Relaxed structures from a DFT study of gaseous Ga(NH2)3; name: triamidogallium

They can include metastable forms and fragments. An ion may have rearranged or come apart. Learned potentials proposed many of the starting structures.

The neutral form of Ga(NH2)3 (1 Ga, 6 H and 3 N atoms, singlet), relaxed in ωB97X-D3(BJ):
10
pbc="F F F"
Ga 0.012 -0.01 -0.017
N -1.404 -1.045 -0.52
H -2.195 -0.644 -0.996
H -1.683 -1.845 0.023
N 1.24 -0.65 1.171
H 1.031 -1.439 1.761
H 1.897 -0.034 1.621
N 0.233 1.65 -0.747
H -0.259 1.906 -1.587
H 1.128 2.11 -0.708

The cation of Ga(NH2)3 (1 Ga, 6 H and 3 N atoms, charge +1, doublet), relaxed in ωB97X-D3(BJ):
10
pbc="F F F"
Ga 0.252 0.198 0.105
N -1.257 -0.984 -0.524
H -1.468 -1.913 -0.151
H -1.924 -0.741 -1.26
N 1.121 -0.687 1.371
H 1.931 -0.321 1.847
H 0.879 -1.611 1.689
N 0.172 1.7 -0.833
H 0.81 2.469 -0.703
H -0.515 1.891 -1.543

The anion of Ga(NH2)3 (1 Ga, 6 H and 3 N atoms, charge -1, doublet), relaxed in ωB97X-D3(BJ):
10
pbc="F F F"
Ga -0.224 0.071 0.351
N -1.213 0.72 -1.167
H -1.905 1.414 -0.907
H -1.723 -0.045 -1.599
N 1.457 0.999 0.482
H 1.392 1.899 0.014
H 1.715 1.195 1.443
N 0.089 -1.819 0.165
H 1.001 -2.057 0.545
H -0.588 -2.376 0.674
